Relaxed point defects in CoSi (P213)

Each is one defect in a periodic cell, named by the atoms that it adds and removes. Nearby atoms may have rearranged, and its site needn't be the most stable one. Unless it was free, the lattice is the bulk crystal's, which may come from another functional.

As in place of one Co atom (AsCo35Si36), relaxed in r2SCAN:
72
Lattice="0 -4.383 -8.7661 -8.7661 0 4.383 -4.383 8.7661 0" pbc="T T T"
Co -4.824 2.726 -7.095
Si -2.591 -2.608 -6.979
Si -4.799 -3.946 -6.153
Si -4.779 0.421 -6.158
Co -6.997 -0.412 -6.141
Co -2.633 -0.443 -6.133
Co -7.028 3.937 -6.106
Si -4.811 4.783 -5.982
Co -6.145 -2.623 -4.818
Co -1.759 -2.622 -4.806
Si -3.972 -1.762 -4.801
Si -8.353 -1.603 -4.815
Co -10.481 1.739 -4.832
Co -6.093 1.759 -4.844
Si -8.325 2.607 -4.793
Si -3.945 2.604 -4.794
As -8.397 -4.002 -3.991
Si -10.53 -0.416 -3.952
Si -6.151 -0.379 -3.967
Si -1.792 -0.423 -4.002
Si -10.374 3.958 -3.975
Co -8.309 0.487 -3.914
Co -3.925 0.464 -3.936
Si -6.162 3.969 -3.946
Co -3.905 4.823 -3.896
Co -8.282 4.857 -3.933
Co -4.823 7.005 -2.65
Si -6.941 -2.568 -2.571
Co -9.196 -1.772 -2.632
Co -4.827 -1.722 -2.649
Si -11.353 1.796 -2.611
Si -6.966 1.784 -2.589
Si -2.615 1.802 -2.606
Co -9.179 2.63 -2.621
Co -4.826 2.64 -2.641
Si -6.985 6.172 -2.592
Co -2.661 -0.437 -1.762
Si -9.176 0.415 -1.778
Si -4.801 0.423 -1.785
Co -11.389 3.946 -1.764
Si -9.153 4.801 -1.773
Si -4.807 4.758 -1.778
Co -7.025 -0.445 -1.731
Co -7.016 3.933 -1.731
Co -2.634 3.919 -1.713
Si -3.952 6.764 -0.511
Si -8.341 -1.785 -0.401
Co -10.497 1.748 -0.449
Co -6.119 1.743 -0.441
Co -1.66 1.677 -0.448
Si -8.343 2.613 -0.408
Si -3.968 2.599 -0.403
Co -10.496 6.116 -0.439
Co -6.145 6.109 -0.443
Si -8.386 6.978 -0.429
Si -6.166 -0.405 0.42
Co -8.289 0.458 0.418
Si -10.532 3.968 0.418
Si -6.162 3.962 0.417
Si -6.386 8.252 0.424
Co -3.972 0.478 0.46
Co -8.31 4.841 0.458
Co -3.92 4.793 0.48
Co -9.213 2.662 1.74
Co -9.22 7.054 1.746
Si -6.992 1.792 1.795
Co -4.83 2.645 1.751
Si -11.34 6.165 1.774
Si -6.982 6.158 1.795
Si -9.281 0.426 2.385
Si -9.174 4.821 2.593
Co -11.473 8.322 2.723

As in place of one Si atom (AsCo36Si35), relaxed in r2SCAN:
72
Lattice="0 -4.383 -8.7661 -8.7661 0 4.383 -4.383 8.7661 0" pbc="T T T"
Si -2.602 -2.6 -6.984
Co -4.836 2.646 -7.033
Si -4.793 -3.97 -6.164
Si -4.786 0.416 -6.169
Co -7.024 -0.453 -6.12
Co -2.643 -0.454 -6.116
Co -7.038 3.926 -6.118
Si -4.831 4.765 -6.15
Co -6.112 -2.643 -4.846
Co -1.738 -2.643 -4.835
Si -8.384 -1.765 -4.831
Si -3.968 -1.778 -4.795
Co -10.497 1.727 -4.842
Co -6.113 1.752 -4.846
Si -8.35 2.598 -4.793
Si -3.965 2.608 -4.795
Si -10.546 -0.412 -3.971
Si -6.135 -0.367 -3.996
Si -1.782 -0.404 -3.967
Si -10.53 3.934 -4.002
Si -6.165 3.976 -3.968
Co -8.308 -3.926 -3.927
Co -8.301 0.452 -3.926
Co -3.921 0.465 -3.931
Co -8.312 4.84 -3.92
Co -3.926 4.847 -3.932
As -6.976 -2.594 -2.595
Co -9.228 -1.731 -2.643
Co -4.824 -1.724 -2.647
Si -11.365 1.781 -2.602
Si -6.978 1.785 -2.604
Si -2.601 1.784 -2.602
Co -9.215 2.643 -2.645
Co -4.833 2.65 -2.649
Si -6.98 6.163 -2.598
Co -4.844 7.033 -2.631
Si -9.175 0.413 -1.78
Si -4.783 0.421 -1.779
Si -9.132 4.771 -1.756
Si -4.787 4.794 -1.779
Co -2.648 -0.453 -1.735
Co -7.028 -0.443 -1.725
Co -11.406 3.922 -1.734
Co -7.012 3.922 -1.732
Co -2.645 3.929 -1.736
Co -10.497 1.739 -0.457
Co -6.114 1.735 -0.454
Co -1.739 1.736 -0.456
Co -6.117 6.119 -0.453
Si -8.377 -1.754 -0.367
Si -8.347 2.599 -0.408
Si -3.97 2.605 -0.409
Co -10.489 6.12 -0.443
Si -8.345 6.988 -0.402
Si -3.972 6.985 -0.408
Si -6.16 -0.402 0.419
Si -10.545 3.974 0.412
Si -6.155 3.973 0.413
Si -6.163 8.356 0.409
Co -8.312 0.461 0.464
Co -3.924 0.458 0.459
Co -8.3 4.836 0.46
Co -3.922 4.84 0.455
Co -9.224 2.649 1.729
Co -4.835 2.649 1.738
Co -9.221 7.03 1.735
Si -6.981 1.783 1.782
Si -11.369 6.163 1.786
Si -6.982 6.166 1.779
Si -9.177 0.412 2.607
Si -9.172 4.796 2.598
Co -11.413 8.309 2.644
